Relaxed crystal structures

PtGeS (Pmn21), relaxed in r2SCAN:
{"group": "Pmn2_1", "cell": {"a": 3.712, "b": 5.945, "c": 4.793}, "sites": [["Pt", "2a", 0, 0.7503, 0], ["Ge", "2a", 0, 0.1277, 0.2008], ["S", "2a", 0, 0.3691, 0.8183]]}

PtGeS (R3m), relaxed in r2SCAN:
{"group": "R3m", "cell": {"a": 3.805, "c": 13.75}, "sites": [["Pt", "3a", 0, 0, 0], ["Ge", "3a", 0, 0, 0.4126], ["S", "3a", 0, 0, 0.5776]]}

PtGeS (P21/m), relaxed in r2SCAN:
{"group": "P2_1/m", "cell": {"a": 6.839, "b": 3.792, "c": 5.036, "beta": 117.96}, "sites": [["Pt", "2e", 0.7524, 0.25, 0.0063], ["Ge", "2e", 0.1556, 0.25, 0.2216], ["S", "2e", 0.3276, 0.25, 0.7318]]}

PtGeP (P21/c), relaxed in r2SCAN:
{"group": "P2_1/c", "cell": {"a": 6.022, "b": 6.044, "c": 6.086, "beta": 112.61}, "sites": [["Pt", "4e", 0.2796, 0.0079, 0.2911], ["P", "4e", 0.338, 0.3746, 0.1827], ["Ge", "4e", 0.1586, 0.6251, 0.3638]]}

LiPtAlGe (F-43m), relaxed in r2SCAN:
{"group": "F-43m", "cell": {"a": 6.115}, "sites": [["Al", "4a", 0, 0, 0], ["Ge", "4b", 0.5, 0.5, 0.5], ["Pt", "4c", 0.25, 0.25, 0.25], ["Li", "4d", 0.75, 0.75, 0.75]]}
